Relaxed structures: C2/m SrBi2O4(100) on Fm-3m Na2O(110)

3 cells of SrBi2O4(100) on 4 of Na2O(110), with [011] along [1-10]; the film is strained by +4.5% and +2.8% in the plane and −2.4% along its normal. The learned potential PET-MAD placed the film on the substrate, for up to three pairs of terminations. DFT then relaxed up to 6 Å on each side of the interface, with the rest of the substrate held and the rest of the film rigid, and the same atoms of each slab alone.

The interface (24 Bi, 80 Na, 88 O and 12 Sr atoms), relaxed in r2SCAN+rVV10:
204
Lattice="7.723 0 0 0 10.922 0 0 0 50.4" pbc="T T F"
Na 0.003 1.464 7.362
Na 3.864 1.464 7.362
Na 0.002 3.99 7.366
Na 3.864 3.99 7.366
Na 0.003 6.925 7.362
Na 3.864 6.925 7.362
Na 0.002 9.451 7.366
Na 3.864 9.451 7.366
O 1.933 2.729 7.518
O 5.794 2.729 7.518
O 1.933 8.19 7.518
O 5.794 8.19 7.518
O 0 -0.001 9.253
O 3.862 -0.001 9.253
Na 1.932 1.36 9.339
Na 5.793 1.36 9.339
Na 1.931 4.098 9.337
Na 5.792 4.098 9.337
O 0 5.46 9.253
O 3.862 5.46 9.253
Na 1.932 6.821 9.339
Na 5.793 6.821 9.339
Na 1.931 9.559 9.337
Na 5.792 9.559 9.337
Na 0 1.367 11.248
Na 3.862 1.367 11.248
Na 0 4.093 11.249
Na 3.861 4.093 11.249
Na 0 6.829 11.248
Na 3.862 6.829 11.248
Na 0 9.554 11.249
Na 3.861 9.554 11.249
O 1.932 2.73 11.266
O 5.794 2.73 11.266
O 1.932 8.191 11.266
O 5.794 8.191 11.266
O 0 0 13.168
O 3.862 0 13.168
Na 1.931 1.365 13.168
Na 5.792 1.365 13.168
Na 1.931 4.096 13.168
Na 5.792 4.096 13.168
O 0 5.461 13.168
O 3.862 5.461 13.168
Na 1.931 6.826 13.168
Na 5.792 6.826 13.168
Na 1.931 9.557 13.168
Na 5.792 9.557 13.168
Na 0 1.365 15.099
Na 3.862 1.365 15.099
O 1.931 2.731 15.099
O 5.792 2.731 15.099
Na 0 4.096 15.099
Na 3.862 4.096 15.099
Na 0 6.826 15.099
Na 3.862 6.826 15.099
O 1.931 8.192 15.099
O 5.792 8.192 15.099
Na 0 9.557 15.099
Na 3.862 9.557 15.099
O 0 0 17.03
O 3.862 0 17.03
Na 1.931 1.365 17.03
Na 5.792 1.365 17.03
Na 1.931 4.096 17.03
Na 5.792 4.096 17.03
O 0 5.461 17.03
O 3.862 5.461 17.03
Na 1.931 6.826 17.03
Na 5.792 6.826 17.03
Na 1.931 9.557 17.03
Na 5.792 9.557 17.03
Na 0 1.365 18.96
Na 3.862 1.365 18.96
O 1.931 2.731 18.96
O 5.792 2.731 18.96
Na 0 4.096 18.96
Na 3.862 4.096 18.96
Na 0 6.826 18.96
Na 3.862 6.826 18.96
O 1.931 8.192 18.96
O 5.792 8.192 18.96
Na 0 9.557 18.96
Na 3.862 9.557 18.96
O 3.847 0.012 20.867
O 7.706 0.012 20.884
Na 1.909 1.367 20.915
Na 5.775 1.365 20.905
Na 1.948 4.088 20.897
Na 5.81 4.092 20.892
O 0.015 5.444 20.858
O 3.878 5.448 20.867
Na 1.957 6.815 20.868
Na 5.809 6.819 20.876
Na 1.903 9.567 20.883
Na 5.782 9.567 20.888
Na 0.079 6.831 22.735
Na 3.831 1.362 22.839
Na 0.035 4.075 22.809
Na 3.924 4.085 22.809
Na 3.902 6.85 22.768
O 1.932 8.187 22.81
O 5.798 8.194 22.799
Na 3.794 9.549 22.762
Na 7.689 9.544 22.816
Na 7.644 1.356 22.864
O 1.931 2.727 22.887
O 5.787 2.722 22.909
O 0.133 5.515 24.596
O 4.012 5.53 24.612
Na 6 6.815 24.637
O 3.703 10.841 24.627
Na 1.816 1.21 24.743
Na 2.054 4.29 24.673
Na 2.059 6.833 24.749
Na 5.584 9.523 24.744
O 7.592 10.845 24.691
Na 5.916 4.23 24.753
Na 1.84 9.475 24.831
Na 5.617 1.188 24.897
O 2.537 7.885 26.901
Bi 4.285 6.574 27.138
O 5.259 8.863 27.06
O 5.396 0.642 27.305
Bi 7.205 10.325 27.288
Bi 3.589 10.178 27.357
Bi 1.783 3.072 27.46
O 2.502 5.236 27.548
Bi 0.707 6.448 27.595
O 0.093 1.597 27.718
Bi 6.035 2.813 27.712
O 0.063 4.254 27.924
O 4.871 6.293 29.129
O 2.458 2.682 29.283
O 7.491 9.95 29.299
O 3.526 10.069 29.426
O 0.859 6.609 29.604
O 5.864 2.773 29.684
Sr 5.401 8.716 30.284
Sr 0.153 1.425 30.416
Sr 2.791 5.149 30.355
Sr 3.952 1.435 30.749
Sr 6.559 5.181 30.678
Sr 1.467 8.832 30.68
O 5.943 0.109 31.397
O 0.788 3.773 31.384
O 3.417 7.413 31.39
O 1.807 0.309 31.875
O 4.381 3.949 31.875
O 6.956 7.59 31.875
Bi 5.98 0.118 33.392
Bi 0.831 3.759 33.392
Bi 3.405 7.399 33.392
O 4.213 1.346 33.509
O 6.734 2.304 33.46
O 6.787 4.987 33.509
O 1.585 5.944 33.46
O 1.639 8.628 33.509
O 4.16 9.585 33.46
Bi 4.991 3.518 33.77
Bi 7.566 7.159 33.77
Bi 2.417 10.8 33.77
Bi 7.623 1.673 36.617
Bi 2.474 5.314 36.617
Bi 5.048 8.955 36.617
O 5.83 0.208 36.879
O 5.882 2.89 36.93
O 0.681 3.849 36.879
O 0.733 6.531 36.93
O 3.256 7.49 36.879
O 3.308 10.171 36.93
Bi 4.06 1.429 36.993
Bi 6.635 5.07 36.993
Bi 1.486 8.71 36.993
O 0.51 1.243 38.51
O 3.084 4.884 38.51
O 5.659 8.524 38.51
O 4.068 1.434 39.006
O 6.642 5.075 39.006
O 1.493 8.716 39.006
Sr 6.042 0.049 39.688
Sr 0.893 3.689 39.688
Sr 3.467 7.33 39.688
Sr 2.101 0.1 40.043
Sr 4.675 3.74 40.043
Sr 7.249 7.381 40.043
O 6.668 2.336 40.749
O 1.519 5.977 40.749
O 4.093 9.617 40.749
O 2.497 2.558 41.182
O 5.072 6.199 41.182
O 7.646 9.839 41.182
O 4.806 0.921 42.75
Bi 6.606 2.376 42.756
O 4.855 3.617 42.809
O 7.38 4.562 42.75
Bi 1.458 6.016 42.756
O 7.43 7.258 42.809
O 2.232 8.202 42.75
Bi 4.032 9.657 42.756
O 2.281 10.899 42.809
Bi 3.078 2.14 43.069
Bi 5.652 5.78 43.069
Bi 0.504 9.421 43.069

The strained slab of C2/m SrBi2O4(100) alone (24 Bi, 48 O and 12 Sr atoms), relaxed in r2SCAN+rVV10:
84
Lattice="7.723 0 0 0 10.922 0 0 0 28.8" pbc="T T F"
Bi 1.802 3.052 6.519
Bi 4.377 6.693 6.518
Bi 6.951 10.333 6.518
O 0.037 1.568 6.802
Bi 6.008 2.808 6.849
O 2.612 5.21 6.801
Bi 0.859 6.449 6.849
O 5.186 8.85 6.801
Bi 3.433 10.089 6.849
O 5.233 0.625 6.86
O 0.084 4.266 6.86
O 2.658 7.906 6.86
O 2.399 2.63 8.396
O 4.974 6.271 8.396
O 7.548 9.911 8.396
O 5.948 2.851 8.85
O 0.799 6.492 8.849
O 3.373 10.133 8.849
Sr 0.215 1.447 9.548
Sr 2.79 5.088 9.548
Sr 5.364 8.729 9.548
Sr 3.997 1.499 9.915
Sr 6.572 5.14 9.915
Sr 1.423 8.78 9.915
O 5.975 0.109 10.592
O 0.827 3.749 10.592
O 3.401 7.39 10.592
O 1.807 0.308 11.08
O 4.381 3.949 11.08
O 6.955 7.59 11.08
Bi 5.98 0.118 12.597
Bi 0.831 3.758 12.597
Bi 3.405 7.399 12.597
O 4.213 1.346 12.714
O 6.734 2.303 12.665
O 6.787 4.987 12.714
O 1.585 5.944 12.665
O 1.638 8.627 12.714
O 4.16 9.585 12.665
Bi 4.991 3.518 12.975
Bi 7.565 7.159 12.975
Bi 2.417 10.799 12.975
Bi 7.623 1.673 15.822
Bi 2.474 5.314 15.822
Bi 5.048 8.954 15.822
O 5.83 0.208 16.085
O 5.882 2.89 16.135
O 0.681 3.849 16.085
O 0.733 6.53 16.135
O 3.256 7.489 16.085
O 3.307 10.171 16.135
Bi 4.06 1.429 16.199
Bi 6.634 5.069 16.199
Bi 1.486 8.71 16.199
O 0.51 1.243 17.715
O 3.084 4.883 17.715
O 5.659 8.524 17.715
O 4.067 1.434 18.211
O 6.642 5.075 18.211
O 1.493 8.715 18.211
Sr 6.042 0.048 18.893
Sr 0.893 3.689 18.893
Sr 3.467 7.33 18.893
Sr 2.1 0.099 19.248
Sr 4.675 3.74 19.248
Sr 7.249 7.38 19.248
O 6.667 2.336 19.954
O 1.519 5.976 19.954
O 4.093 9.617 19.954
O 2.497 2.558 20.388
O 5.071 6.198 20.388
O 7.646 9.839 20.388
O 4.806 0.921 21.955
Bi 6.606 2.375 21.962
O 4.855 3.617 22.014
O 7.38 4.561 21.955
Bi 1.457 6.016 21.962
O 7.429 7.258 22.014
O 2.231 8.202 21.955
Bi 4.032 9.657 21.962
O 2.281 10.898 22.014
Bi 3.078 2.139 22.275
Bi 5.652 5.78 22.275
Bi 0.504 9.421 22.275
